Relaxed point defects in SiAl4C4 (P63cm)

Each is one defect in a periodic cell, named by the atoms that it adds and removes. Nearby atoms may have rearranged, and its site needn't be the most stable one. Unless it was free, the lattice is the bulk crystal's, which may come from another functional.

One Si vacancy (Al72C72Si17, charge -3, atomic moments summing to 0.5 μB), relaxed in r2SCAN:
161
Lattice="8.5118 4.9143 0 0 9.8286 0 0 0 21.6354" pbc="T T T"
Al 2.792 1.737 0.111
Al 5.678 3.281 0.056
Si 2.787 4.852 0.124
Si 8.48 4.985 0.11
Al 5.765 6.554 0.093
Al 2.839 8.195 0.057
Al 8.509 8.191 0.056
Si 5.764 9.83 0.123
Al 8.463 11.383 0.114
Al 4.704 4.914 1.931
Al 1.883 6.542 1.943
Al 4.747 8.206 1.924
Al 1.894 9.852 1.924
Al 4.739 11.452 1.941
Al 7.579 13.111 1.942
C 8.499 4.948 2.034
C 8.504 8.177 1.958
C 5.734 9.824 2.044
C 2.8 4.871 2.05
C 2.842 1.652 2.178
C 5.676 3.279 2.16
C 5.667 6.546 2.164
C 2.839 8.192 2.161
C 8.503 11.457 2.183
Al 7.606 6.649 2.444
Al 1.746 3.26 2.526
Al 7.657 9.709 2.534
Si 5.681 3.282 4.043
Si 5.593 6.551 4.042
Si 2.841 8.204 4.049
Al 2.855 4.957 4.098
Al 0.066 9.795 4.069
Al 5.652 9.858 4.103
Si 2.925 11.468 4.078
Si 8.498 11.541 4.08
C 2.088 3.2 4.576
C 4.828 4.919 4.606
C 7.388 6.426 4.568
C 1.839 6.686 4.613
C 4.666 8.114 4.613
C 2.043 9.842 4.614
C 7.554 10.047 4.575
C 4.724 11.553 4.597
C 7.527 13.094 4.598
Al 1.858 3.267 6.425
Al 7.599 9.813 6.42
Al 4.732 4.905 6.523
Al 1.878 6.574 6.531
Al 7.568 6.58 6.46
Al 4.716 8.177 6.534
Al 1.924 9.833 6.532
Al 4.73 11.479 6.512
Al 7.557 13.093 6.515
C 2.829 4.924 7.515
C 8.507 8.184 7.519
C 0.009 9.83 7.508
C 5.668 9.819 7.514
C 5.674 3.276 7.554
C 0.006 6.558 7.56
C 5.669 6.553 7.556
C 2.837 8.192 7.576
C 2.84 11.46 7.56
Al 0.936 1.629 8.489
Al 3.749 3.281 8.491
Al 0.955 4.904 8.484
Al 6.642 4.924 8.495
Al 3.769 6.534 8.511
Al 0.935 8.205 8.512
Al 6.618 8.204 8.49
Al 3.803 9.826 8.515
Al 6.623 11.428 8.49
C 0.897 1.553 10.433
C 3.73 3.343 10.436
C 1.031 4.897 10.429
C 6.709 4.903 10.438
C 3.736 6.464 10.449
C 0.894 8.259 10.45
C 6.573 8.258 10.434
C 6.575 11.376 10.435
C 3.871 9.816 10.453
Al 2.827 1.632 10.844
Al 0 6.539 10.842
Al 5.676 6.551 10.843
Al 2.836 8.183 10.846
Al 5.673 13.096 10.826
Si 0 0.001 10.896
Si 2.829 4.906 10.894
Al 8.51 8.182 10.855
Si 5.677 9.818 10.897
Al 3.785 3.27 12.749
Al 6.616 4.908 12.749
Al 0.948 1.635 12.8
Al 0.942 4.912 12.792
C 2.837 4.911 12.825
C 8.51 4.913 12.826
Al 3.782 6.55 12.757
Al 0.946 8.185 12.752
Al 6.619 8.183 12.79
Al 3.781 9.824 12.752
C 5.676 9.829 12.827
Al 6.619 11.466 12.757
C 0 3.275 12.948
C 5.674 3.275 12.945
C 5.674 6.547 12.946
C 2.837 8.19 12.945
C 2.843 11.467 12.947
C 8.509 11.469 12.946
Si 5.669 6.54 14.845
Si 0 6.552 14.846
Si 2.833 8.184 14.842
Si 8.507 8.183 14.846
Si 2.845 11.455 14.846
Si 5.67 13.098 14.845
Al 2.845 4.911 14.875
Al 5.666 9.829 14.876
Al 8.507 14.727 14.875
C 0.996 1.711 15.35
C 3.838 3.171 15.384
C 0.839 4.908 15.353
C 6.506 4.902 15.383
C 3.83 6.636 15.373
C 1.002 8.085 15.376
C 6.666 8.088 15.354
C 3.669 9.815 15.376
C 6.669 11.55 15.381
Al 0.965 1.633 17.299
Al 3.809 3.256 17.339
Al 0.936 4.929 17.3
Al 6.591 4.896 17.34
Al 3.788 6.571 17.332
Al 0.961 8.17 17.334
Al 6.608 8.172 17.301
Al 3.76 9.822 17.334
Al 6.618 11.494 17.337
C 0 3.274 18.231
C 2.843 4.932 18.247
C 0.014 9.813 18.246
C 5.656 9.828 18.245
C 5.675 3.276 18.347
C 0.01 6.559 18.299
C 5.661 6.558 18.3
C 2.838 8.19 18.348
C 2.84 11.455 18.299
Al 1.889 3.293 19.256
Al 7.58 6.544 19.253
Al 7.555 9.821 19.254
Al 4.704 4.931 19.368
Al 1.888 6.529 19.364
Al 4.753 8.203 19.361
Al 1.872 9.848 19.36
Al 4.728 11.44 19.371
Al 7.593 13.113 19.368
C 1.937 3.373 21.115
C 7.618 6.468 21.114
C 7.471 9.836 21.111
C 4.632 4.936 21.297
C 1.927 6.473 21.293
C 4.792 8.273 21.29
C 1.804 9.86 21.289
C 4.773 11.39 21.296
C 7.627 13.183 21.295

One interstitial C atom (Al72C73Si18, charge +2), relaxed in r2SCAN:
163
Lattice="8.5118 4.9143 0 0 9.8286 0 0 0 21.6354" pbc="T T T"
Al 0.004 3.274 0.046
Al 5.683 3.286 0.046
Al 0.002 6.569 0.047
Al 5.682 6.557 0.045
Si 0.011 0.006 0.093
Al 2.824 1.63 0.052
Si 2.838 4.921 0.09
Al 2.825 8.214 0.052
Si 5.676 9.835 0.084
Al 4.728 8.194 1.938
Al 7.568 9.833 1.938
Al 4.729 11.472 1.933
Al 1.89 3.28 1.962
C 2.836 4.915 2.013
Al 4.73 4.919 1.955
C 8.509 4.915 2.013
Al 1.89 6.557 1.955
Al 7.562 6.56 1.987
C 5.674 9.83 2.012
Al 7.562 13.106 1.995
C 2.841 1.644 2.134
C 5.668 3.276 2.137
C 5.668 6.555 2.137
C 2.84 8.187 2.134
C 8.51 8.194 2.135
Al 1.892 9.833 2.08
C 8.511 11.465 2.135
Si 2.854 1.663 4.026
Si 5.661 3.278 4.031
Al 2.839 4.921 4.049
Si 0.002 6.55 4.028
Si 5.666 6.568 4.031
Si 2.85 8.183 4.025
Si 8.507 8.209 4.027
Al 8.486 4.922 4.059
Al 5.674 9.835 4.053
C 7.504 6.668 4.545
C 1.997 9.841 4.503
C 7.508 13.017 4.544
C 1.839 3.2 4.559
C 4.837 4.926 4.569
C 1.837 6.655 4.561
C 4.676 8.116 4.581
C 7.677 9.839 4.58
C 4.675 11.568 4.584
Al 1.918 9.829 6.416
Al 1.884 3.287 6.489
Al 4.735 4.917 6.503
Al 1.885 6.551 6.49
Al 7.512 6.58 6.473
Al 4.714 8.214 6.525
Al 7.568 9.832 6.517
Al 4.717 11.453 6.527
Al 7.51 13.087 6.471
C 8.464 4.917 7.367
C 2.826 1.649 7.503
C 0.005 3.266 7.548
C 5.662 3.275 7.538
C 2.829 4.915 7.488
C 5.663 6.561 7.537
C 2.823 8.182 7.493
C 5.679 9.83 7.51
C 0.001 6.569 7.552
Al 0.953 1.565 8.345
Al 0.949 8.266 8.346
Al 3.767 3.285 8.488
Al 0.964 4.914 8.503
Al 6.628 4.915 8.466
Al 3.767 6.542 8.486
Al 6.596 8.201 8.506
Al 6.602 11.457 8.508
Al 3.565 9.828 8.58
C 1.455 9.833 9.782
C 0.945 8.53 10.348
C 0.951 1.298 10.357
C 3.728 3.341 10.437
C 6.668 4.908 10.406
C 3.731 6.469 10.432
C 1.056 4.907 10.464
C 6.629 8.219 10.466
C 3.956 9.815 10.506
C 6.635 11.428 10.467
Al 0.059 3.214 10.864
Al 5.66 3.302 10.896
Si 2.874 4.91 10.923
Al 5.656 6.519 10.894
Al 0.06 6.612 10.866
Si 5.768 9.828 10.915
Al 2.937 8.167 10.951
Al 2.934 11.473 10.951
Si 8.303 4.913 11.134
Al 0.956 4.912 12.72
Al 6.655 8.173 12.731
Al 6.656 11.481 12.738
Al 3.849 9.823 12.782
C 0.039 3.254 12.945
Al 3.786 3.278 12.908
C 2.845 4.914 12.861
C 8.473 4.916 12.944
Al 3.785 6.543 12.923
C 0.039 6.575 12.949
C 5.742 9.83 12.854
C 5.677 6.572 12.996
C 2.852 8.21 12.983
C 2.854 11.445 12.982
C 5.677 13.088 12.997
Al 0.965 1.613 13.149
Al 6.565 4.913 13.134
Al 0.963 8.212 13.146
Al 2.819 4.908 14.913
Si 5.673 6.601 14.899
Si 2.887 8.207 14.904
Si 8.503 8.222 14.879
Al 5.722 9.826 14.892
Si 2.894 11.437 14.903
Si 8.509 11.425 14.881
Si 5.668 13.047 14.899
Al 8.488 4.911 15.044
C 1.012 1.72 15.365
C 3.836 3.168 15.396
C 0.84 4.906 15.412
C 6.488 4.907 15.382
C 3.834 6.638 15.391
C 1.013 8.089 15.366
C 6.694 8.096 15.423
C 3.716 9.819 15.416
C 6.692 11.542 15.423
Al 0.966 1.669 17.339
Al 6.578 4.914 17.347
Al 0.967 8.155 17.341
Al 3.794 3.259 17.353
Al 0.929 4.913 17.364
Al 3.793 6.566 17.351
Al 6.64 8.182 17.369
Al 3.79 9.827 17.366
Al 6.639 11.473 17.367
C 0 0.002 18.239
C 2.84 1.642 18.323
C 0.013 3.274 18.337
C 5.674 3.28 18.333
C 2.843 4.916 18.285
C 0.012 6.556 18.338
C 5.675 6.552 18.33
C 2.841 8.188 18.321
C 5.684 9.83 18.308
Al 1.906 3.289 19.344
Al 4.713 4.918 19.345
Al 1.906 6.544 19.345
Al 7.582 6.536 19.331
Al 4.739 8.2 19.345
Al 1.877 9.832 19.316
Al 7.559 9.832 19.349
Al 4.74 11.462 19.346
Al 7.58 13.125 19.331
C 7.618 6.481 21.248
C 1.797 9.842 21.225
C 7.614 13.196 21.247
C 1.941 3.362 21.259
C 4.642 4.928 21.26
C 1.943 6.488 21.26
C 4.772 8.277 21.262
C 7.482 9.841 21.263
C 4.775 11.401 21.263

One interstitial C atom (Al72C73Si18, charge +4), loosely relaxed in r2SCAN:
163
Lattice="8.5118 4.9143 0 0 9.8286 0 0 0 21.6354" pbc="T T T"
Al 2.833 1.641 0.043
Al 0.008 3.278 0.036
Al 5.68 3.282 0.038
Al 0.003 6.567 0.036
Al 5.675 6.564 0.039
Al 2.838 8.205 0.044
Si 0.007 0.004 0.08
Si 2.836 4.918 0.079
Si 5.669 9.832 0.076
Al 4.73 4.918 1.934
Al 1.888 6.556 1.947
Al 7.564 6.559 1.945
Al 7.566 9.832 1.909
Al 4.728 11.472 1.947
Al 1.888 3.28 1.97
C 2.836 4.915 1.997
C 8.509 4.915 1.997
Al 4.729 8.192 1.972
Al 1.893 9.832 1.998
C 5.673 9.83 2
Al 7.564 13.105 1.967
C 2.837 1.641 2.119
C 5.671 3.278 2.121
C 5.673 6.551 2.121
C 2.836 8.187 2.119
C 8.506 8.195 2.125
C 8.507 11.462 2.125
Si 2.844 1.652 4.006
Si 5.667 3.285 4.008
Al 2.841 4.922 4.029
Al 8.499 4.922 4.03
Si -0.001 6.552 4.015
Si 5.675 6.556 4.008
Si 2.836 8.189 4.006
Si 8.503 8.204 4.015
Al 5.68 9.838 4.037
C 1.838 3.201 4.536
C 1.835 6.654 4.542
C 7.509 6.661 4.542
C 4.678 8.112 4.537
C 1.997 9.839 4.507
C 4.675 11.572 4.546
C 7.511 13.022 4.536
C 4.839 4.924 4.555
C 7.676 9.839 4.584
Al 1.907 9.829 6.415
Al 1.888 3.289 6.458
Al 4.735 4.916 6.48
Al 1.889 6.545 6.461
Al 7.519 6.562 6.458
Al 4.712 8.158 6.461
Al 7.585 9.832 6.513
Al 4.714 11.506 6.468
Al 7.518 13.101 6.455
C 8.488 4.916 7.432
C 2.822 1.651 7.486
C 5.667 3.275 7.527
C 2.826 4.915 7.478
C 5.665 6.557 7.522
C 2.823 8.183 7.481
C 5.647 9.831 7.522
C 8.511 8.187 7.56
C 8.51 11.474 7.561
Al 0.932 1.606 8.345
Al 0.93 8.22 8.343
Al 3.753 9.829 8.378
Al 3.763 3.288 8.472
Al 0.983 4.911 8.511
Al 6.61 4.914 8.472
Al 3.766 6.538 8.468
Al 6.594 8.184 8.468
Al 6.597 11.471 8.475
C 0.999 1.278 10.349
C 1.816 9.811 10.257
C 3.274 9.827 10.293
C 3.743 3.365 10.413
C 6.628 4.909 10.416
C 3.753 6.448 10.407
C 6.611 8.212 10.432
C 0.992 8.527 10.353
C 6.616 11.429 10.443
C 1.062 4.905 10.485
Al 0.052 3.223 10.895
Al 5.636 3.3 10.929
Si 2.9 4.912 10.936
Al 5.639 6.526 10.933
Al 0.064 6.609 10.889
Al 2.885 1.786 11.01
Si 8.284 4.915 11.042
Al 2.902 8.029 11.017
Si 6.06 9.817 11.019
Al 0.965 4.915 12.713
C 5.715 9.83 12.817
C 2.845 4.917 12.881
C 8.485 4.918 12.891
Al 6.649 11.508 12.915
C 0.036 3.26 12.954
Al 3.79 3.299 13.04
C 5.671 3.277 13.014
C 0.038 6.576 12.955
C 5.671 6.554 13.016
Al 6.647 8.148 12.951
C 2.859 8.193 13.001
Al 3.813 9.829 13.023
C 2.854 11.467 12.999
Al 0.957 1.608 13.142
Al 6.588 4.912 13.087
Al 3.791 6.525 13.065
Al 0.959 8.221 13.137
Si 0.019 3.309 14.895
Si 0.019 6.516 14.892
Si 5.679 6.563 14.922
Si 2.866 8.186 14.93
Si 2.866 11.465 14.929
Si 5.678 13.082 14.919
Al 2.793 4.907 14.952
Al 8.486 4.911 15.044
Al 5.719 9.83 14.983
C 1.004 1.718 15.367
C 3.837 3.179 15.392
C 0.833 4.91 15.425
C 6.503 4.908 15.398
C 3.832 6.629 15.389
C 1.01 8.094 15.368
C 6.695 8.096 15.38
C 3.712 9.823 15.371
C 6.693 11.543 15.385
Al 0.96 1.662 17.354
Al 3.796 3.265 17.36
Al 0.923 4.915 17.381
Al 6.589 4.914 17.369
Al 3.793 6.56 17.359
Al 0.962 8.164 17.354
Al 6.646 8.174 17.359
Al 3.78 9.829 17.358
Al 6.645 11.48 17.36
C 0.004 0.003 18.237
C 0.005 3.273 18.316
C 5.677 3.277 18.309
C 2.843 4.917 18.268
C 0.007 6.561 18.318
C 5.678 6.556 18.306
C 2.842 8.194 18.294
C 5.685 9.831 18.257
C 2.842 11.467 18.295
Al 1.904 3.289 19.336
Al 4.714 4.918 19.344
Al 1.906 6.545 19.342
Al 7.58 6.542 19.337
Al 4.741 8.203 19.33
Al 1.883 9.832 19.326
Al 7.551 9.832 19.345
Al 4.742 11.46 19.335
Al 7.579 13.12 19.334
C 1.94 3.363 21.241
C 4.642 4.928 21.25
C 1.943 6.487 21.248
C 7.617 6.483 21.245
C 4.774 8.278 21.237
C 1.802 9.842 21.231
C 4.777 11.399 21.243
C 7.614 13.194 21.24
C 7.479 9.841 21.252

One interstitial C atom (Al72C73Si18, charge -2), loosely relaxed in r2SCAN:
163
Lattice="8.5118 4.9143 0 0 9.8286 0 0 0 21.6354" pbc="T T T"
Al 5.64 6.609 0.045
Al 2.882 8.199 0.045
Al 8.47 8.245 0.047
Al 8.47 11.426 0.047
Al 2.883 11.468 0.046
Al 5.643 13.061 0.045
Si 2.826 4.919 0.063
Si 8.502 4.92 0.067
Si 5.665 9.833 0.111
Al 1.878 3.276 1.885
Al 4.723 4.917 1.877
Al 1.878 6.559 1.877
Al 7.556 6.557 1.889
Al 1.881 9.832 1.893
Al 7.557 13.109 1.898
C 2.826 4.915 2
C 8.501 4.916 2.005
C 5.661 9.827 2.001
C 2.815 1.637 2.114
C 5.671 3.286 2.114
C 5.671 6.541 2.111
C 2.812 8.191 2.111
C 8.504 8.182 2.115
C 8.504 11.478 2.115
Al 4.728 8.211 2.247
Al 4.731 11.45 2.245
Al 7.53 9.833 2.252
Si 2.786 1.659 4.004
Si 0.024 3.252 4.006
Si 5.671 3.327 4.005
Al 2.829 4.919 4.038
Si 5.676 6.51 4.003
Si 0.026 6.588 4.007
Si 2.781 8.183 4.002
Al 8.503 4.921 4.058
C 4.624 8.033 4.424
Al 5.662 9.833 4.418
C 7.752 9.838 4.432
C 4.621 11.646 4.432
C 1.832 3.196 4.572
C 4.829 4.922 4.577
C 1.828 6.656 4.575
C 7.499 6.66 4.574
C 1.995 9.837 4.575
C 7.504 13.023 4.573
Al 4.688 8.144 6.373
Al 7.594 9.83 6.389
Al 4.693 11.504 6.388
Al 1.87 3.262 6.52
Al 4.742 4.916 6.525
Al 1.87 6.572 6.521
Al 7.522 6.61 6.526
Al 1.951 9.829 6.525
C 5.652 9.815 6.542
Al 7.527 13.058 6.522
C 5.662 3.27 7.526
C 2.825 4.915 7.481
C 8.5 4.916 7.487
C 5.66 6.564 7.525
C 2.84 8.192 7.521
C 8.495 8.198 7.523
C 2.838 11.465 7.524
C 8.497 11.462 7.523
C 5.677 9.844 8.11
Al 0.928 1.622 8.488
Al 3.782 3.256 8.493
Al 0.911 4.914 8.496
Al 6.629 4.913 8.497
Al 3.78 6.569 8.493
Al 0.926 8.208 8.49
Al 6.596 8.214 8.623
Al 3.806 9.827 8.624
Al 6.606 11.455 8.627
C 0.889 1.551 10.429
C 3.724 3.342 10.44
C 1.021 4.904 10.446
C 6.701 4.905 10.447
C 3.726 6.47 10.439
C 0.886 8.264 10.432
C 6.579 8.232 10.564
C 3.828 9.819 10.565
C 6.582 11.412 10.567
Al 2.804 1.647 10.884
Al 0.01 3.257 10.882
Al 5.656 3.288 10.88
Si 2.829 4.91 10.895
Si 8.51 4.913 10.911
Al 5.656 6.533 10.879
Al 0.01 6.562 10.882
Al 2.808 8.173 10.883
Si 5.665 9.826 10.927
Al 6.612 8.183 12.724
Al 3.768 9.826 12.722
Al 6.613 11.472 12.727
Al 3.775 3.273 12.798
Al 0.933 4.913 12.772
C 2.828 4.915 12.837
Al 6.608 4.913 12.788
C 8.503 4.916 12.845
Al 3.774 6.552 12.805
Al 0.937 8.187 12.847
Al 0.937 1.639 12.865
C 5.666 9.831 12.87
C 2.829 1.643 12.983
C 5.664 3.284 12.983
C 5.663 6.549 12.983
C 2.828 8.188 12.984
C 8.506 8.195 12.983
C 8.508 11.467 12.983
Si 5.665 3.27 14.865
Al 2.822 4.911 14.886
Al 8.489 4.909 14.898
Si 5.669 6.548 14.865
Si 2.83 8.192 14.867
Si 8.488 8.193 14.865
Al 5.663 9.826 14.877
Si 2.838 11.454 14.866
Si 8.495 11.455 14.865
C 0.982 1.716 15.384
C 3.824 3.176 15.401
C 0.825 4.906 15.407
C 6.501 4.906 15.403
C 3.821 6.632 15.4
C 0.984 8.091 15.389
C 6.663 8.084 15.402
C 3.659 9.82 15.405
C 6.661 11.552 15.401
Al 0.942 1.651 17.327
Al 3.779 3.263 17.339
Al 0.92 4.913 17.343
Al 6.59 4.914 17.339
Al 3.777 6.561 17.338
Al 0.943 8.174 17.331
Al 6.619 8.168 17.327
Al 3.748 9.827 17.329
Al 6.618 11.486 17.325
C 5.663 9.83 18.247
C 2.818 1.64 18.331
C 5.665 3.282 18.336
C 2.827 4.915 18.305
C 8.502 4.915 18.3
C 5.665 6.547 18.336
C 2.818 8.19 18.333
C 8.505 8.183 18.331
C 8.504 11.474 18.333
Al 1.883 3.281 19.334
Al 4.711 4.917 19.336
Al 7.561 6.548 19.332
Al 1.883 6.551 19.334
Al 4.733 8.219 19.296
Al 1.872 9.832 19.331
Al 7.521 9.832 19.295
Al 4.736 11.441 19.298
Al 7.56 13.114 19.331
C 4.771 8.291 21.188
C 7.449 9.841 21.185
C 4.777 11.383 21.189
C 1.923 3.357 21.259
C 4.635 4.926 21.261
C 1.926 6.488 21.259
C 7.601 6.493 21.255
C 1.801 9.841 21.255
C 7.599 13.184 21.255

One interstitial C atom (Al72C73Si18, charge +1, atomic moments summing to 0.5 μB), loosely relaxed in r2SCAN:
163
Lattice="8.5118 4.9143 0 0 9.8286 0 0 0 21.6354" pbc="T T T"
Si 0.006 0.006 0.098
Al 2.821 1.628 0.056
Al 5.682 3.287 0.052
Si 2.835 4.921 0.093
Al 5.681 6.556 0.051
Al 2.821 8.215 0.056
Al 8.51 8.189 0.051
Si 5.675 9.835 0.088
Al 8.507 11.484 0.051
Al 4.723 8.195 1.942
Al 4.723 11.471 1.936
Al 1.886 3.279 1.961
C 2.831 4.915 2.018
Al 4.724 4.918 1.964
C 8.502 4.915 2.018
Al 1.886 6.557 1.956
Al 7.556 6.56 2.004
C 5.669 9.83 2.015
Al 7.563 9.832 1.955
Al 7.556 13.105 2.014
C 2.835 1.643 2.141
C 5.66 3.275 2.143
C 5.661 6.556 2.143
C 2.834 8.187 2.14
C 8.507 8.193 2.136
Al 1.885 9.833 2.09
C 8.507 11.465 2.136
Si 2.846 1.662 4.036
Si 5.648 3.274 4.04
Si 5.653 6.57 4.04
Si 2.842 8.18 4.035
Si 8.502 8.206 4.031
Si 8.507 11.464 4.03
Al 2.829 4.919 4.06
Al 8.476 4.921 4.071
Al 5.665 9.835 4.061
C 7.493 6.669 4.543
C 1.987 9.839 4.509
C 7.497 13.014 4.54
C 1.831 3.199 4.568
C 4.829 4.925 4.576
C 1.828 6.653 4.568
C 4.667 8.118 4.592
C 7.671 9.838 4.566
C 4.664 11.564 4.595
Al 1.901 9.827 6.427
Al 1.862 3.274 6.506
Al 4.713 4.916 6.514
Al 1.862 6.56 6.506
Al 7.49 6.582 6.475
Al 4.692 8.23 6.547
Al 7.562 9.832 6.508
Al 4.695 11.433 6.549
Al 7.487 13.085 6.472
C 8.42 4.916 7.342
C 2.797 1.645 7.506
C 5.642 3.27 7.539
C 2.815 4.913 7.494
C 5.642 6.564 7.538
C 2.797 8.179 7.494
C 8.499 8.181 7.534
C 5.688 9.828 7.492
C 8.496 11.478 7.535
Al 0.906 1.54 8.374
Al 0.903 8.287 8.371
Al 3.751 3.274 8.5
Al 0.945 4.912 8.499
Al 6.613 4.914 8.466
Al 3.751 6.551 8.498
Al 6.587 8.213 8.505
Al 6.593 11.444 8.506
Al 3.446 9.826 8.648
C 1.49 9.817 9.727
C 0.968 1.336 10.368
C 6.682 4.91 10.402
C 3.737 6.48 10.446
C 0.95 8.476 10.366
C 3.738 3.34 10.45
C 1.06 4.904 10.455
C 6.64 8.222 10.463
C 3.984 9.824 10.532
C 6.646 11.425 10.463
Al 0.078 3.185 10.831
Al 0.079 6.638 10.831
Al 5.677 3.302 10.882
Si 2.877 4.913 10.913
Al 5.672 6.523 10.881
Si 5.784 9.828 10.912
Al 2.905 8.188 10.951
Al 2.907 11.465 10.954
Si 8.34 4.915 11.093
Al 0.958 4.913 12.679
Al 6.674 8.172 12.708
Al 6.674 11.484 12.714
Al 3.873 9.828 12.754
C 0.054 3.254 12.94
Al 3.799 3.279 12.853
C 2.851 4.917 12.854
C 8.492 4.918 12.921
Al 3.796 6.549 12.863
C 0.054 6.576 12.942
C 5.767 9.83 12.858
C 5.688 6.574 12.991
C 2.879 8.216 12.997
C 2.882 11.446 12.998
C 5.69 13.09 12.992
Al 0.989 1.613 13.105
Al 6.585 4.915 13.101
Al 0.986 8.213 13.096
Si 0.009 3.303 14.867
Al 2.834 4.91 14.898
Si 0.014 6.517 14.867
Si 5.683 6.599 14.891
Si 2.907 8.205 14.899
Al 5.736 9.825 14.885
Si 2.913 11.442 14.899
Si 5.681 13.051 14.892
Al 8.505 4.91 15.014
C 1.026 1.717 15.366
C 3.854 3.173 15.409
C 0.851 4.907 15.413
C 6.505 4.908 15.38
C 3.85 6.636 15.405
C 1.029 8.091 15.367
C 6.71 8.094 15.426
C 3.731 9.82 15.428
C 6.706 11.544 15.425
Al 0.974 1.668 17.334
Al 6.589 4.915 17.342
Al 0.975 8.158 17.336
Al 3.802 3.263 17.356
Al 0.939 4.914 17.36
Al 3.8 6.564 17.354
Al 6.647 8.179 17.365
Al 3.797 9.828 17.368
Al 6.646 11.476 17.364
C 2.847 1.643 18.337
C 0.019 3.274 18.344
C 5.682 3.281 18.344
C 2.848 4.917 18.301
C 0.018 6.556 18.345
C 5.682 6.551 18.342
C 2.848 8.189 18.336
C 0.007 9.831 18.251
C 5.691 9.83 18.317
Al 1.908 3.288 19.345
Al 4.72 4.919 19.347
Al 1.908 6.546 19.347
Al 7.589 6.535 19.331
Al 4.744 8.201 19.347
Al 1.879 9.833 19.318
Al 7.563 9.833 19.348
Al 4.745 11.462 19.348
Al 7.586 13.128 19.33
C 1.793 9.842 21.23
C 7.611 13.197 21.25
C 1.937 3.361 21.265
C 4.639 4.927 21.265
C 1.939 6.488 21.266
C 7.615 6.481 21.251
C 4.769 8.276 21.268
C 7.479 9.842 21.265
C 4.773 11.401 21.269

One interstitial C atom (Al72C73Si18, charge +3, atomic moments summing to 0.5 μB), loosely relaxed in r2SCAN:
163
Lattice="8.5118 4.9143 0 0 9.8286 0 0 0 21.6354" pbc="T T T"
Al 2.833 1.64 0.049
Al 0.007 3.277 0.041
Al 5.68 3.281 0.042
Al 0.003 6.567 0.04
Al 5.676 6.564 0.042
Al 2.838 8.206 0.049
Si 0.007 0.005 0.085
Si 2.836 4.919 0.082
Si 5.669 9.833 0.081
Al 4.73 4.918 1.939
Al 7.566 9.833 1.924
Al 1.888 3.281 1.973
C 2.836 4.915 2.003
C 8.509 4.915 2.004
Al 1.888 6.556 1.956
Al 7.564 6.559 1.959
Al 4.729 8.192 1.977
Al 1.893 9.833 2.014
C 5.673 9.83 2.005
Al 4.728 11.473 1.956
Al 7.564 13.105 1.974
C 2.838 1.642 2.127
C 5.671 3.279 2.127
C 5.673 6.551 2.128
C 2.836 8.187 2.126
C 8.507 8.195 2.129
C 8.508 11.464 2.129
Si 2.843 1.653 4.016
Si 5.668 3.286 4.018
Al 2.841 4.922 4.04
Al 8.498 4.922 4.043
Si 0 6.553 4.021
Si 5.675 6.556 4.018
Si 2.837 8.189 4.016
Si 8.505 8.205 4.021
Al 5.68 9.837 4.045
C 1.838 3.201 4.545
C 7.509 6.662 4.548
C 4.679 8.112 4.546
C 1.998 9.839 4.514
C 7.512 13.021 4.545
C 4.839 4.924 4.562
C 1.835 6.654 4.551
C 7.675 9.839 4.58
C 4.675 11.572 4.553
Al 1.912 9.83 6.427
Al 1.882 3.282 6.475
Al 4.74 4.916 6.493
Al 1.883 6.553 6.478
Al 7.531 6.566 6.472
Al 4.711 8.169 6.476
Al 7.586 9.833 6.512
Al 4.713 11.496 6.483
Al 7.529 13.098 6.472
C 8.489 4.916 7.427
C 2.825 1.649 7.488
C 5.668 3.276 7.53
C 2.828 4.915 7.479
C 5.669 6.558 7.525
C 2.828 8.184 7.481
C 5.651 9.833 7.509
C 0.001 3.272 7.55
C 8.511 11.476 7.554
Al 0.945 1.58 8.38
Al 0.945 8.249 8.377
Al 3.737 9.83 8.42
Al 3.762 3.285 8.477
Al 0.975 4.912 8.507
Al 6.623 4.914 8.481
Al 3.767 6.542 8.472
Al 6.598 8.191 8.47
Al 6.6 11.465 8.476
C 1.854 9.811 10.118
C 1 1.319 10.362
C 3.743 3.365 10.418
C 6.656 4.908 10.43
C 3.752 6.449 10.411
C 6.597 8.219 10.431
C 0.993 8.489 10.359
C 3.387 9.829 10.353
C 6.603 11.419 10.442
C 1.055 4.905 10.479
Al 0.049 3.214 10.882
Al 5.643 3.298 10.917
Si 2.893 4.913 10.93
Al 5.645 6.526 10.922
Al 0.058 6.614 10.876
Al 2.87 1.781 11.007
Si 8.336 4.914 11.039
Al 2.883 8.036 11.012
Si 5.965 9.817 10.997
Al 0.957 4.913 12.698
C 5.706 9.83 12.821
C 2.84 4.917 12.875
C 8.493 4.916 12.893
Al 6.643 8.156 12.92
Al 3.796 9.829 12.864
Al 6.645 11.499 12.882
C 0.028 3.266 12.955
Al 3.791 3.299 13.018
C 5.674 3.276 13.007
Al 6.593 4.912 13.04
Al 3.792 6.526 13.043
C 0.029 6.566 12.957
C 5.674 6.555 13.009
C 2.856 8.19 13.001
C 2.853 11.471 13.001
Al 0.956 1.616 13.104
Al 0.956 8.209 13.099
Si 0.014 3.305 14.888
Al 2.792 4.907 14.943
Si 0.014 6.514 14.885
Si 5.682 6.561 14.913
Si 2.866 8.199 14.918
Al 5.693 9.83 14.949
Si 2.87 11.451 14.917
Si 5.679 13.082 14.91
Al 8.492 4.91 15.016
C 1.005 1.718 15.368
C 3.837 3.177 15.391
C 0.831 4.907 15.428
C 6.506 4.906 15.397
C 3.832 6.631 15.386
C 1.008 8.091 15.369
C 6.688 8.099 15.381
C 3.703 9.822 15.396
C 6.686 11.541 15.387
Al 0.959 1.661 17.348
Al 0.96 8.163 17.349
Al 3.795 3.265 17.355
Al 0.922 4.915 17.378
Al 6.591 4.913 17.362
Al 3.793 6.561 17.352
Al 6.641 8.178 17.353
Al 3.777 9.829 17.363
Al 6.641 11.478 17.355
C 0.002 0.002 18.249
C 2.84 1.642 18.309
C 0.004 3.273 18.323
C 5.676 3.278 18.316
C 2.842 4.917 18.275
C 0.004 6.559 18.326
C 5.677 6.556 18.312
C 2.841 8.191 18.307
C 5.684 9.831 18.272
Al 1.905 3.288 19.338
Al 4.713 4.918 19.343
Al 1.906 6.547 19.342
Al 7.579 6.543 19.336
Al 4.741 8.202 19.333
Al 1.878 9.832 19.327
Al 7.549 9.832 19.347
Al 4.742 11.461 19.337
Al 7.579 13.119 19.335
C 1.939 3.363 21.247
C 7.616 6.483 21.247
C 4.774 8.279 21.243
C 1.801 9.842 21.236
C 4.777 11.399 21.248
C 7.613 13.195 21.245
C 4.642 4.928 21.253
C 1.943 6.487 21.252
C 7.478 9.841 21.258
